Relaxed structures from a DFT study of an adlayer of CH3O on Ru(10-11)

They can include metastable forms and reference structures, such as a clean host or a free molecule. Learned potentials proposed many of the starting structures, and made any amorphous part.

A slab (CH3ORu56), relaxed in rev-vdW-DF2 with the first 28 atoms held:
61
Lattice="9.7555 0 0 -4.8777 9.4871 0 0 0 25" pbc="T T F"
Ru 3.493 0 6
Ru 8.371 1.355 6
Ru 3.493 2.711 6
Ru -1.385 4.066 6
Ru 3.493 5.421 6
Ru -1.385 6.777 6
Ru 3.493 8.132 6
Ru 0.866 0 6.343
Ru 5.743 1.355 6.343
Ru 0.866 2.711 6.343
Ru 5.744 4.066 6.343
Ru 0.866 5.421 6.343
Ru 5.744 6.777 6.343
Ru 0.866 8.132 6.343
Ru 7.241 0 8.058
Ru 2.363 1.355 8.058
Ru 7.241 2.711 8.058
Ru 2.363 4.066 8.058
Ru -2.515 5.421 8.058
Ru 2.363 6.777 8.058
Ru -2.515 8.132 8.058
Ru 4.614 0 8.401
Ru -0.264 1.355 8.401
Ru 4.614 2.711 8.401
Ru -0.264 4.066 8.401
Ru 4.614 5.421 8.401
Ru -0.264 6.777 8.401
Ru 4.614 8.132 8.401
Ru 1.222 0.006 10.149
Ru 1.225 5.428 10.144
Ru 6.099 1.365 10.151
Ru 1.225 2.724 10.155
Ru 6.112 4.072 10.164
Ru 6.112 6.788 10.165
Ru 1.224 8.137 10.155
Ru 8.351 0.014 10.484
Ru 3.473 1.355 10.486
Ru 8.344 2.721 10.492
Ru 3.484 4.069 10.481
Ru -1.403 5.425 10.478
Ru 3.483 6.786 10.48
Ru -1.411 8.133 10.491
Ru 5.016 -0.001 12.144
Ru 0.141 1.371 12.143
Ru 5.015 2.713 12.138
Ru 0.145 4.065 12.138
Ru 4.971 5.429 12.13
Ru 0.146 6.79 12.136
Ru 5.01 8.143 12.137
Ru 2.342 0.005 12.421
Ru 7.22 1.361 12.425
Ru 2.352 2.719 12.429
Ru 2.344 5.428 12.42
Ru 2.351 8.139 12.43
Ru 7.238 4.022 12.505
Ru -2.517 6.84 12.511
O -2.404 5.43 14.016
H -0.404 5.415 14.639
C -1.429 5.425 15.063
H -1.578 4.526 15.68
H -1.563 6.33 15.676

A slab (CH3ORu56), relaxed in rev-vdW-DF2 with the first 28 atoms held:
61
Lattice="9.7555 0 0 -4.8777 9.4871 0 0 0 25" pbc="T T F"
Ru 3.493 0 6
Ru 8.371 1.355 6
Ru 3.493 2.711 6
Ru -1.385 4.066 6
Ru 3.493 5.421 6
Ru -1.385 6.777 6
Ru 3.493 8.132 6
Ru 0.866 0 6.343
Ru 5.743 1.355 6.343
Ru 0.866 2.711 6.343
Ru 5.744 4.066 6.343
Ru 0.866 5.421 6.343
Ru 5.744 6.777 6.343
Ru 0.866 8.132 6.343
Ru 7.241 0 8.058
Ru 2.363 1.355 8.058
Ru 7.241 2.711 8.058
Ru 2.363 4.066 8.058
Ru -2.515 5.421 8.058
Ru 2.363 6.777 8.058
Ru -2.515 8.132 8.058
Ru 4.614 0 8.401
Ru -0.264 1.355 8.401
Ru 4.614 2.711 8.401
Ru -0.264 4.066 8.401
Ru 4.614 5.421 8.401
Ru -0.264 6.777 8.401
Ru 4.614 8.132 8.401
Ru 1.224 0.008 10.146
Ru 1.23 8.127 10.15
Ru 6.107 1.374 10.153
Ru 1.217 2.717 10.151
Ru 6.099 4.075 10.151
Ru 1.222 5.427 10.152
Ru 6.095 6.788 10.152
Ru 8.35 0.004 10.474
Ru 3.497 1.348 10.494
Ru 8.349 2.716 10.49
Ru 3.47 4.077 10.487
Ru -1.411 5.423 10.487
Ru 3.474 6.781 10.491
Ru -1.379 8.151 10.496
Ru 0.131 1.362 12.142
Ru 4.987 2.751 12.14
Ru 0.132 4.066 12.147
Ru 0.112 6.747 12.14
Ru 5.007 8.14 12.143
Ru 5.009 0.007 12.17
Ru 5.011 5.437 12.151
Ru 2.329 0.01 12.421
Ru 2.337 2.716 12.425
Ru 7.216 4.077 12.425
Ru 2.339 5.422 12.429
Ru -2.538 6.788 12.426
Ru 7.243 1.381 12.456
Ru 2.36 8.117 12.453
O 6.317 0.011 13.83
C 6.045 0.008 15.242
H 5.456 0.903 15.489
H 0.602 8.585 15.492
H 7.004 0.021 15.781

A slab (CH3ORu56), relaxed in rev-vdW-DF2 with the first 28 atoms held:
61
Lattice="9.7555 0 0 -4.8777 9.4871 0 0 0 25" pbc="T T F"
Ru 3.493 0 6
Ru 8.371 1.355 6
Ru 3.493 2.711 6
Ru -1.385 4.066 6
Ru 3.493 5.421 6
Ru -1.385 6.777 6
Ru 3.493 8.132 6
Ru 0.866 0 6.343
Ru 5.743 1.355 6.343
Ru 0.866 2.711 6.343
Ru 5.744 4.066 6.343
Ru 0.866 5.421 6.343
Ru 5.744 6.777 6.343
Ru 0.866 8.132 6.343
Ru 7.241 0 8.058
Ru 2.363 1.355 8.058
Ru 7.241 2.711 8.058
Ru 2.363 4.066 8.058
Ru -2.515 5.421 8.058
Ru 2.363 6.777 8.058
Ru -2.515 8.132 8.058
Ru 4.614 0 8.401
Ru -0.264 1.355 8.401
Ru 4.614 2.711 8.401
Ru -0.264 4.066 8.401
Ru 4.614 5.421 8.401
Ru -0.264 6.777 8.401
Ru 4.614 8.132 8.401
Ru 6.105 4.074 10.148
Ru 1.224 0.01 10.152
Ru 6.104 1.37 10.159
Ru 1.237 2.715 10.161
Ru 1.238 5.434 10.162
Ru 6.105 6.78 10.159
Ru 1.224 8.138 10.15
Ru 8.352 0 10.484
Ru 3.471 1.367 10.49
Ru -1.394 2.71 10.476
Ru 3.477 4.07 10.487
Ru -1.394 5.434 10.475
Ru 3.472 6.777 10.49
Ru -1.404 8.145 10.484
Ru 5.018 0.013 12.142
Ru 0.144 1.362 12.138
Ru 5.034 2.711 12.138
Ru 0.093 4.074 12.121
Ru 5.033 5.434 12.136
Ru 0.144 6.782 12.137
Ru 5.017 8.133 12.144
Ru 2.344 0.007 12.427
Ru 7.239 1.36 12.432
Ru 7.229 4.073 12.424
Ru -2.516 6.787 12.433
Ru 2.344 8.137 12.425
Ru 2.354 2.681 12.498
Ru 2.354 5.468 12.504
O 2.673 4.071 14.01
H 0.83 4.078 15.027
C 1.915 4.072 15.23
H 2.177 3.17 15.803
H 2.187 4.969 15.807

A slab (CH3ORu56), relaxed in rev-vdW-DF2 with the first 28 atoms held:
61
Lattice="9.7555 0 0 -4.8777 9.4871 0 0 0 25" pbc="T T F"
Ru 3.493 0 6
Ru 8.371 1.355 6
Ru 3.493 2.711 6
Ru -1.385 4.066 6
Ru 3.493 5.421 6
Ru -1.385 6.777 6
Ru 3.493 8.132 6
Ru 0.866 0 6.343
Ru 5.743 1.355 6.343
Ru 0.866 2.711 6.343
Ru 5.744 4.066 6.343
Ru 0.866 5.421 6.343
Ru 5.744 6.777 6.343
Ru 0.866 8.132 6.343
Ru 7.241 0 8.058
Ru 2.363 1.355 8.058
Ru 7.241 2.711 8.058
Ru 2.363 4.066 8.058
Ru -2.515 5.421 8.058
Ru 2.363 6.777 8.058
Ru -2.515 8.132 8.058
Ru 4.614 0 8.401
Ru -0.264 1.355 8.401
Ru 4.614 2.711 8.401
Ru -0.264 4.066 8.401
Ru 4.614 5.421 8.401
Ru -0.264 6.777 8.401
Ru 4.614 8.132 8.401
Ru 1.225 0.008 10.141
Ru 6.097 1.364 10.148
Ru 6.09 4.071 10.149
Ru 1.214 5.432 10.149
Ru 1.221 8.137 10.148
Ru 1.219 2.72 10.154
Ru 6.099 6.785 10.155
Ru 8.355 0.005 10.492
Ru 3.461 1.36 10.485
Ru -1.386 2.704 10.498
Ru 3.472 4.072 10.489
Ru -1.408 5.426 10.487
Ru 3.494 6.796 10.5
Ru -1.414 8.137 10.486
Ru 4.992 0.004 12.142
Ru 5.004 2.712 12.147
Ru 0.127 6.782 12.146
Ru 0.114 1.38 12.178
Ru 0.127 4.082 12.15
Ru 5.005 5.421 12.151
Ru 4.995 8.124 12.179
Ru 2.383 0.007 12.45
Ru 7.195 1.359 12.421
Ru 2.363 2.773 12.423
Ru 7.213 4.061 12.428
Ru 2.335 5.436 12.429
Ru -2.51 6.73 12.423
Ru 2.316 8.139 12.424
O 0.708 0.005 13.735
C 0.532 0 15.159
H 9.209 0.005 15.376
H 1.007 0.899 15.579
H -3.88 8.58 15.572

A slab (CH3ORu56), relaxed in rev-vdW-DF2 with the first 28 atoms held:
61
Lattice="9.7555 0 0 -4.8777 9.4871 0 0 0 25" pbc="T T F"
Ru 3.493 0 6
Ru 8.371 1.355 6
Ru 3.493 2.711 6
Ru -1.385 4.066 6
Ru 3.493 5.421 6
Ru -1.385 6.777 6
Ru 3.493 8.132 6
Ru 0.866 0 6.343
Ru 5.743 1.355 6.343
Ru 0.866 2.711 6.343
Ru 5.744 4.066 6.343
Ru 0.866 5.421 6.343
Ru 5.744 6.777 6.343
Ru 0.866 8.132 6.343
Ru 7.241 0 8.058
Ru 2.363 1.355 8.058
Ru 7.241 2.711 8.058
Ru 2.363 4.066 8.058
Ru -2.515 5.421 8.058
Ru 2.363 6.777 8.058
Ru -2.515 8.132 8.058
Ru 4.614 0 8.401
Ru -0.264 1.355 8.401
Ru 4.614 2.711 8.401
Ru -0.264 4.066 8.401
Ru 4.614 5.421 8.401
Ru -0.264 6.777 8.401
Ru 4.614 8.132 8.401
Ru 6.098 4.074 10.117
Ru 1.218 0.011 10.155
Ru 6.107 1.374 10.15
Ru 1.222 2.731 10.165
Ru 1.223 5.419 10.159
Ru 6.107 6.776 10.153
Ru 1.219 8.137 10.155
Ru 8.35 0.002 10.48
Ru 3.469 1.364 10.482
Ru 8.352 2.723 10.489
Ru 3.478 4.072 10.486
Ru -1.404 5.42 10.497
Ru 3.469 6.781 10.484
Ru -1.403 8.138 10.483
Ru 5.001 0.011 12.14
Ru 0.146 1.347 12.134
Ru 5.04 2.721 12.145
Ru 5.041 5.421 12.144
Ru 0.145 6.796 12.136
Ru 5.007 8.133 12.143
Ru 0.124 4.063 12.211
Ru 2.346 0.007 12.425
Ru 7.216 1.332 12.424
Ru 2.38 2.711 12.432
Ru 2.368 5.427 12.428
Ru -2.535 6.816 12.426
Ru 2.347 8.144 12.425
Ru 7.201 4.074 12.541
O -1.033 4.136 13.933
H -0.943 2.177 14.679
C -0.929 3.229 15.03
H 0.022 3.419 15.554
H 7.981 3.399 15.715

A slab (C3H9O3Ru56), relaxed in rev-vdW-DF2 with the first 28 atoms held:
71
Lattice="9.7555 0 0 -4.8777 9.4871 0 0 0 25" pbc="T T F"
Ru 3.493 0 6
Ru 8.371 1.355 6
Ru 3.493 2.711 6
Ru -1.385 4.066 6
Ru 3.493 5.421 6
Ru -1.385 6.777 6
Ru 3.493 8.132 6
Ru 0.866 0 6.343
Ru 5.743 1.355 6.343
Ru 0.866 2.711 6.343
Ru 5.744 4.066 6.343
Ru 0.866 5.421 6.343
Ru 5.744 6.777 6.343
Ru 0.866 8.132 6.343
Ru 7.241 0 8.058
Ru 2.363 1.355 8.058
Ru 7.241 2.711 8.058
Ru 2.363 4.066 8.058
Ru -2.515 5.421 8.058
Ru 2.363 6.777 8.058
Ru -2.515 8.132 8.058
Ru 4.614 0 8.401
Ru -0.264 1.355 8.401
Ru 4.614 2.711 8.401
Ru -0.264 4.066 8.401
Ru 4.614 5.421 8.401
Ru -0.264 6.777 8.401
Ru 4.614 8.132 8.401
Ru 1.222 0.002 10.12
Ru 6.099 4.081 10.119
Ru 6.111 6.784 10.12
Ru 6.099 1.355 10.154
Ru 1.221 2.725 10.156
Ru 1.212 5.431 10.172
Ru 1.214 8.139 10.171
Ru 3.467 1.362 10.484
Ru 8.341 2.714 10.478
Ru 3.467 4.08 10.474
Ru -1.408 5.422 10.492
Ru 3.462 6.783 10.48
Ru -1.407 8.14 10.494
Ru 3.466 9.483 10.473
Ru 0.173 1.339 12.116
Ru 5.051 2.736 12.117
Ru 5.063 5.423 12.139
Ru 5.066 8.138 12.138
Ru 4.998 0.032 12.191
Ru 0.125 4.043 12.19
Ru 0.162 6.782 12.181
Ru 7.247 1.328 12.41
Ru 2.371 2.747 12.413
Ru 2.395 5.415 12.428
Ru 2.394 8.148 12.429
Ru 2.327 0.05 12.538
Ru 7.204 4.03 12.534
Ru -2.579 6.782 12.539
O -1.019 6.776 13.825
O 3.854 0.051 13.931
O -1.03 4.024 13.926
H -0.983 2.033 14.584
H 3.889 2.049 14.572
C 3.949 1.012 14.973
C -0.934 3.072 14.976
C -0.85 6.682 15.228
H 0.005 6.024 15.448
H 4.92 0.892 15.483
H 0.032 3.205 15.493
H -0.662 7.688 15.636
H 3.125 0.853 15.688
H 7.991 3.231 15.685
H -1.762 6.262 15.68

A slab (C3H9O3Ru56), relaxed in rev-vdW-DF2 with the first 28 atoms held:
71
Lattice="9.7555 0 0 -4.8777 9.4871 0 0 0 25" pbc="T T F"
Ru 3.493 0 6
Ru 8.371 1.355 6
Ru 3.493 2.711 6
Ru -1.385 4.066 6
Ru 3.493 5.421 6
Ru -1.385 6.777 6
Ru 3.493 8.132 6
Ru 0.866 0 6.343
Ru 5.743 1.355 6.343
Ru 0.866 2.711 6.343
Ru 5.744 4.066 6.343
Ru 0.866 5.421 6.343
Ru 5.744 6.777 6.343
Ru 0.866 8.132 6.343
Ru 7.241 0 8.058
Ru 2.363 1.355 8.058
Ru 7.241 2.711 8.058
Ru 2.363 4.066 8.058
Ru -2.515 5.421 8.058
Ru 2.363 6.777 8.058
Ru -2.515 8.132 8.058
Ru 4.614 0 8.401
Ru -0.264 1.355 8.401
Ru 4.614 2.711 8.401
Ru -0.264 4.066 8.401
Ru 4.614 5.421 8.401
Ru -0.264 6.777 8.401
Ru 4.614 8.132 8.401
Ru 1.21 0.007 10.116
Ru 1.226 5.419 10.143
Ru 6.115 6.796 10.149
Ru 6.095 1.355 10.159
Ru 1.226 2.715 10.151
Ru 6.098 4.067 10.159
Ru 1.228 8.157 10.16
Ru 8.346 0.008 10.492
Ru 3.467 1.355 10.489
Ru 8.33 2.718 10.482
Ru 3.476 4.07 10.477
Ru -1.387 5.436 10.489
Ru 3.472 6.791 10.462
Ru -1.395 8.125 10.504
Ru 0.166 1.354 12.139
Ru 5.033 2.736 12.133
Ru 0.129 4.03 12.124
Ru 4.965 5.434 12.108
Ru 0.156 6.776 12.125
Ru 5.059 8.144 12.131
Ru 4.98 0.037 12.186
Ru 7.247 1.371 12.424
Ru 2.345 2.737 12.422
Ru 2.368 5.412 12.449
Ru 2.332 0.011 12.536
Ru 7.237 4.044 12.49
Ru -2.534 6.771 12.486
Ru 2.399 8.155 12.459
O 1.4 6.777 13.819
O -2.212 5.418 14.045
O -1.011 9.429 13.953
H 3.87 1.933 14.623
C 3.954 0.894 15.009
H 5.66 5.382 14.98
C 6.736 5.427 15.226
C 1.005 6.734 15.199
H 0.441 5.806 15.377
H 0.368 7.605 15.409
H 4.931 0.785 15.51
H 3.14 0.71 15.729
H 7.006 4.554 15.843
H -2.816 6.354 15.787
H 1.91 6.758 15.825

A slab (C3H9O3Ru56), relaxed in rev-vdW-DF2 with the first 28 atoms held:
71
Lattice="9.7555 0 0 -4.8777 9.4871 0 0 0 25" pbc="T T F"
Ru 3.493 0 6
Ru 8.371 1.355 6
Ru 3.493 2.711 6
Ru -1.385 4.066 6
Ru 3.493 5.421 6
Ru -1.385 6.777 6
Ru 3.493 8.132 6
Ru 0.866 0 6.343
Ru 5.743 1.355 6.343
Ru 0.866 2.711 6.343
Ru 5.744 4.066 6.343
Ru 0.866 5.421 6.343
Ru 5.744 6.777 6.343
Ru 0.866 8.132 6.343
Ru 7.241 0 8.058
Ru 2.363 1.355 8.058
Ru 7.241 2.711 8.058
Ru 2.363 4.066 8.058
Ru -2.515 5.421 8.058
Ru 2.363 6.777 8.058
Ru -2.515 8.132 8.058
Ru 4.614 0 8.401
Ru -0.264 1.355 8.401
Ru 4.614 2.711 8.401
Ru -0.264 4.066 8.401
Ru 4.614 5.421 8.401
Ru -0.264 6.777 8.401
Ru 4.614 8.132 8.401
Ru 1.225 0.011 10.115
Ru 6.094 4.066 10.143
Ru 6.113 1.361 10.171
Ru 1.235 2.702 10.151
Ru 1.23 5.442 10.166
Ru 6.11 6.792 10.154
Ru 1.235 8.144 10.171
Ru 8.357 0.004 10.481
Ru 3.48 1.37 10.487
Ru 8.347 2.705 10.476
Ru 3.469 4.076 10.482
Ru -1.397 5.424 10.47
Ru 3.467 6.789 10.484
Ru -1.399 8.141 10.475
Ru 4.958 0.013 12.146
Ru 0.187 1.363 12.125
Ru 5.039 2.73 12.127
Ru 0.094 4.063 12.116
Ru 5.029 5.442 12.13
Ru 0.142 6.766 12.123
Ru 5.07 8.137 12.135
Ru 7.229 4.069 12.407
Ru -2.515 6.753 12.419
Ru 2.348 0.014 12.545
Ru 7.273 1.407 12.504
Ru 2.354 2.73 12.481
Ru 2.362 5.472 12.495
Ru 2.389 8.086 12.501
O -0.976 9.385 13.927
O 7.37 0.005 14.031
O 2.619 4.097 14.047
H 4.514 9.468 14.594
H 4.06 1.837 14.717
H 0.691 4.141 14.894
C 4.094 0.775 15.032
C 3.499 9.485 15.045
C 1.756 4.109 15.189
H 5.081 0.562 15.474
H 8.269 0.906 15.66
H 3.367 8.588 15.671
H 3.303 0.588 15.778
H 1.941 3.198 15.782
H 1.989 4.997 15.798

A slab (C3H9O3Ru56), relaxed in rev-vdW-DF2 with the first 28 atoms held:
71
Lattice="9.7555 0 0 -4.8777 9.4871 0 0 0 25" pbc="T T F"
Ru 3.493 0 6
Ru 8.371 1.355 6
Ru 3.493 2.711 6
Ru -1.385 4.066 6
Ru 3.493 5.421 6
Ru -1.385 6.777 6
Ru 3.493 8.132 6
Ru 0.866 0 6.343
Ru 5.743 1.355 6.343
Ru 0.866 2.711 6.343
Ru 5.744 4.066 6.343
Ru 0.866 5.421 6.343
Ru 5.744 6.777 6.343
Ru 0.866 8.132 6.343
Ru 7.241 0 8.058
Ru 2.363 1.355 8.058
Ru 7.241 2.711 8.058
Ru 2.363 4.066 8.058
Ru -2.515 5.421 8.058
Ru 2.363 6.777 8.058
Ru -2.515 8.132 8.058
Ru 4.614 0 8.401
Ru -0.264 1.355 8.401
Ru 4.614 2.711 8.401
Ru -0.264 4.066 8.401
Ru 4.614 5.421 8.401
Ru -0.264 6.777 8.401
Ru 4.614 8.132 8.401
Ru 6.098 1.36 10.113
Ru 6.106 4.054 10.145
Ru 1.215 5.421 10.142
Ru 1.217 8.15 10.149
Ru 1.229 0.018 10.168
Ru 1.224 2.712 10.166
Ru 6.098 6.8 10.15
Ru 8.351 0.008 10.478
Ru 3.472 1.358 10.485
Ru 8.355 2.719 10.493
Ru 3.484 4.077 10.495
Ru -1.409 5.434 10.467
Ru 3.491 6.761 10.487
Ru -1.421 8.147 10.492
Ru 5.058 0 12.14
Ru 5.039 2.687 12.125
Ru 0.143 4.086 12.129
Ru 0.129 6.79 12.135
Ru 4.995 8.151 12.119
Ru 0.073 1.369 12.157
Ru 5.004 5.422 12.162
Ru 7.247 4.094 12.434
Ru 2.33 5.427 12.408
Ru -2.515 6.807 12.446
Ru 2.341 8.105 12.412
Ru 7.213 1.356 12.545
Ru 2.374 2.764 12.499
Ru -2.501 9.459 12.495
O 6.306 5.441 13.834
O 8.762 1.259 13.936
O 2.461 1.377 14.042
H 4.48 1.384 14.611
H -0.926 3.202 14.721
C -0.823 2.143 15.037
C 3.464 1.373 15.057
C 6.022 5.423 15.238
H 0.187 1.992 15.452
H 5.466 4.504 15.477
H 5.416 6.305 15.491
H 3.35 0.464 15.67
H 3.334 2.268 15.69
H 8.172 1.911 15.802
H -2.782 5.447 15.791

A slab (C4H12O4Ru56), relaxed in rev-vdW-DF2 with the first 28 atoms held:
76
Lattice="9.7555 0 0 -4.8777 9.4871 0 0 0 25" pbc="T T F"
Ru 3.493 0 6
Ru 8.371 1.355 6
Ru 3.493 2.711 6
Ru -1.385 4.066 6
Ru 3.493 5.421 6
Ru -1.385 6.777 6
Ru 3.493 8.132 6
Ru 0.866 0 6.343
Ru 5.743 1.355 6.343
Ru 0.866 2.711 6.343
Ru 5.744 4.066 6.343
Ru 0.866 5.421 6.343
Ru 5.744 6.777 6.343
Ru 0.866 8.132 6.343
Ru 7.241 0 8.058
Ru 2.363 1.355 8.058
Ru 7.241 2.711 8.058
Ru 2.363 4.066 8.058
Ru -2.515 5.421 8.058
Ru 2.363 6.777 8.058
Ru -2.515 8.132 8.058
Ru 4.614 0 8.401
Ru -0.264 1.355 8.401
Ru 4.614 2.711 8.401
Ru -0.264 4.066 8.401
Ru 4.614 5.421 8.401
Ru -0.264 6.777 8.401
Ru 4.614 8.132 8.401
Ru 1.22 0.002 10.119
Ru 6.095 1.351 10.149
Ru 6.098 4.082 10.119
Ru 6.115 6.782 10.117
Ru 1.216 2.727 10.152
Ru 1.224 5.428 10.181
Ru 1.224 8.14 10.182
Ru 3.465 1.37 10.481
Ru 8.339 2.707 10.477
Ru 3.46 4.09 10.478
Ru -1.397 5.414 10.478
Ru 3.467 6.78 10.481
Ru -1.396 8.15 10.479
Ru 3.46 9.475 10.478
Ru 0.172 1.337 12.117
Ru 5.053 2.74 12.116
Ru 5.093 5.421 12.131
Ru 0.103 6.782 12.124
Ru 5.095 8.142 12.129
Ru 4.991 0.03 12.181
Ru 0.117 4.044 12.176
Ru 7.242 1.322 12.402
Ru 2.365 2.752 12.406
Ru 2.341 0.06 12.541
Ru 7.221 4.02 12.54
Ru 2.411 5.382 12.498
Ru 2.408 8.184 12.501
Ru -2.556 6.782 12.552
O -0.987 6.778 13.832
O 3.862 0.055 13.936
O -1.014 4.024 13.932
O 2.488 6.783 14.046
H -0.929 2.031 14.58
H 3.934 2.056 14.564
H 4.504 6.784 14.628
C 3.976 1.021 14.971
C -0.896 3.07 14.976
C 3.485 6.784 15.067
C -0.787 6.737 15.232
H 0.28 6.545 15.427
H 4.945 0.884 15.482
H 0.071 3.22 15.488
H 3.149 0.883 15.688
H 8.031 3.208 15.691
H -1.395 5.93 15.669
H 3.361 5.881 15.689
H -1.074 7.706 15.671
H 3.359 7.686 15.688

A slab (C4H12O4Ru56), relaxed in rev-vdW-DF2 with the first 28 atoms held:
76
Lattice="9.7555 0 0 -4.8777 9.4871 0 0 0 25" pbc="T T F"
Ru 3.493 0 6
Ru 8.371 1.355 6
Ru 3.493 2.711 6
Ru -1.385 4.066 6
Ru 3.493 5.421 6
Ru -1.385 6.777 6
Ru 3.493 8.132 6
Ru 0.866 0 6.343
Ru 5.743 1.355 6.343
Ru 0.866 2.711 6.343
Ru 5.744 4.066 6.343
Ru 0.866 5.421 6.343
Ru 5.744 6.777 6.343
Ru 0.866 8.132 6.343
Ru 7.241 0 8.058
Ru 2.363 1.355 8.058
Ru 7.241 2.711 8.058
Ru 2.363 4.066 8.058
Ru -2.515 5.421 8.058
Ru 2.363 6.777 8.058
Ru -2.515 8.132 8.058
Ru 4.614 0 8.401
Ru -0.264 1.355 8.401
Ru 4.614 2.711 8.401
Ru -0.264 4.066 8.401
Ru 4.614 5.421 8.401
Ru -0.264 6.777 8.401
Ru 4.614 8.132 8.401
Ru 1.215 0.001 10.134
Ru 6.099 4.083 10.129
Ru 6.101 6.789 10.121
Ru 6.1 1.366 10.167
Ru 1.228 2.711 10.153
Ru 1.224 5.442 10.163
Ru 1.218 8.121 10.162
Ru 3.492 1.384 10.492
Ru 8.338 2.698 10.47
Ru 3.46 4.077 10.486
Ru -1.416 5.433 10.477
Ru 3.49 6.767 10.5
Ru -1.402 8.137 10.485
Ru 3.451 9.484 10.47
Ru 4.986 0.018 12.123
Ru 0.136 1.359 12.122
Ru 0.077 4.051 12.097
Ru 5.049 8.14 12.13
Ru 5.007 2.702 12.151
Ru 5.057 5.464 12.162
Ru 0.113 6.781 12.18
Ru 2.326 0.041 12.405
Ru 7.262 4.043 12.423
Ru 7.293 1.34 12.481
Ru 2.338 2.692 12.485
Ru 2.355 5.459 12.484
Ru -2.496 6.862 12.549
Ru 2.391 8.085 12.489
O 5.605 4.057 13.723
O -0.983 6.749 13.969
O 2.542 4.085 14.053
O 2.377 9.455 14.068
H -0.749 8.75 14.569
H 4.384 9.447 14.68
H 0.563 4.199 14.778
C -0.789 7.721 14.99
C 1.608 4.114 15.136
C 3.359 9.442 15.104
C 5.541 4.043 15.152
H 4.484 4.101 15.447
H 5.99 3.107 15.519
H 6.098 4.91 15.542
H 0.165 7.513 15.503
H 8.103 0.851 15.734
H 1.71 3.185 15.722
H -1.623 7.665 15.71
H 3.223 8.534 15.715
H 1.835 4.984 15.778

A slab (C4H12O4Ru56), relaxed in rev-vdW-DF2 with the first 28 atoms held:
76
Lattice="9.7555 0 0 -4.8777 9.4871 0 0 0 25" pbc="T T F"
Ru 3.493 0 6
Ru 8.371 1.355 6
Ru 3.493 2.711 6
Ru -1.385 4.066 6
Ru 3.493 5.421 6
Ru -1.385 6.777 6
Ru 3.493 8.132 6
Ru 0.866 0 6.343
Ru 5.743 1.355 6.343
Ru 0.866 2.711 6.343
Ru 5.744 4.066 6.343
Ru 0.866 5.421 6.343
Ru 5.744 6.777 6.343
Ru 0.866 8.132 6.343
Ru 7.241 0 8.058
Ru 2.363 1.355 8.058
Ru 7.241 2.711 8.058
Ru 2.363 4.066 8.058
Ru -2.515 5.421 8.058
Ru 2.363 6.777 8.058
Ru -2.515 8.132 8.058
Ru 4.614 0 8.401
Ru -0.264 1.355 8.401
Ru 4.614 2.711 8.401
Ru -0.264 4.066 8.401
Ru 4.614 5.421 8.401
Ru -0.264 6.777 8.401
Ru 4.614 8.132 8.401
Ru 1.221 0.002 10.12
Ru 6.095 1.351 10.149
Ru 6.098 4.082 10.118
Ru 6.115 6.782 10.117
Ru 1.216 2.727 10.152
Ru 1.224 5.428 10.181
Ru 1.224 8.14 10.182
Ru 3.465 1.371 10.481
Ru 8.339 2.708 10.478
Ru 3.46 4.09 10.479
Ru -1.397 5.413 10.478
Ru 3.467 6.78 10.481
Ru -1.396 8.15 10.478
Ru 3.46 9.476 10.478
Ru 0.173 1.337 12.117
Ru 5.053 2.74 12.117
Ru 5.093 5.421 12.131
Ru 0.103 6.782 12.124
Ru 5.095 8.142 12.128
Ru 4.991 0.031 12.18
Ru 0.117 4.045 12.177
Ru 7.242 1.322 12.402
Ru 2.365 2.753 12.406
Ru 2.341 0.06 12.542
Ru 7.221 4.021 12.54
Ru 2.41 5.383 12.498
Ru 2.409 8.186 12.501
Ru -2.556 6.779 12.552
O -0.987 6.781 13.832
O 3.864 0.049 13.934
O -1.015 4.02 13.934
O 2.488 6.787 14.045
H -0.941 2.021 14.566
H 3.944 2.042 14.581
H 4.503 6.771 14.63
C 3.982 1.003 14.978
C -0.901 3.057 14.971
C 3.484 6.785 15.068
C -0.785 6.841 15.231
H 0.261 7.126 15.423
H 4.95 0.857 15.488
H 0.068 3.196 15.482
H 3.155 0.862 15.695
H 8.027 3.195 15.688
H -0.986 5.852 15.672
H 3.348 5.888 15.695
H -1.46 7.593 15.669
H 3.368 7.693 15.682

A slab (C4H12O4Ru56), relaxed in rev-vdW-DF2 with the first 28 atoms held:
76
Lattice="9.7555 0 0 -4.8777 9.4871 0 0 0 25" pbc="T T F"
Ru 3.493 0 6
Ru 8.371 1.355 6
Ru 3.493 2.711 6
Ru -1.385 4.066 6
Ru 3.493 5.421 6
Ru -1.385 6.777 6
Ru 3.493 8.132 6
Ru 0.866 0 6.343
Ru 5.743 1.355 6.343
Ru 0.866 2.711 6.343
Ru 5.744 4.066 6.343
Ru 0.866 5.421 6.343
Ru 5.744 6.777 6.343
Ru 0.866 8.132 6.343
Ru 7.241 0 8.058
Ru 2.363 1.355 8.058
Ru 7.241 2.711 8.058
Ru 2.363 4.066 8.058
Ru -2.515 5.421 8.058
Ru 2.363 6.777 8.058
Ru -2.515 8.132 8.058
Ru 4.614 0 8.401
Ru -0.264 1.355 8.401
Ru 4.614 2.711 8.401
Ru -0.264 4.066 8.401
Ru 4.614 5.421 8.401
Ru -0.264 6.777 8.401
Ru 4.614 8.132 8.401
Ru 6.1 1.346 10.136
Ru 1.223 5.425 10.148
Ru 6.107 6.79 10.142
Ru 1.227 0.003 10.152
Ru 1.229 2.734 10.17
Ru 6.119 4.076 10.157
Ru 1.226 8.131 10.18
Ru 3.49 1.38 10.488
Ru 8.348 2.714 10.462
Ru 3.498 4.058 10.481
Ru -1.407 5.419 10.482
Ru 3.471 6.786 10.476
Ru -1.407 8.143 10.47
Ru 3.463 9.482 10.478
Ru 0.099 1.357 12.11
Ru 5.04 2.728 12.13
Ru 0.155 4.048 12.109
Ru 4.992 5.451 12.113
Ru 0.113 6.796 12.12
Ru 5.029 8.149 12.125
Ru 0.127 9.457 12.121
Ru 7.237 1.333 12.439
Ru 2.365 2.767 12.498
Ru 7.294 4.044 12.504
Ru 2.373 5.374 12.482
Ru -2.534 6.87 12.471
Ru 2.384 8.178 12.512
Ru -2.528 9.458 12.494
O 6.262 2.652 13.844
O -1.568 5.552 13.763
O 2.72 1.367 14.01
O 2.43 6.749 14.042
H 4.45 6.692 14.595
H 0.84 1.37 14.957
C 3.437 6.727 15.051
C 1.919 1.373 15.196
C 5.87 2.566 15.217
C -1.739 5.588 15.183
H 5.239 1.674 15.352
H -2.809 5.571 15.45
H 5.295 3.467 15.483
H -1.232 4.71 15.62
H -1.278 6.508 15.576
H 3.29 5.834 15.683
H 3.353 7.638 15.666
H 2.161 0.475 15.79
H 2.158 2.277 15.781
H 6.773 2.491 15.843
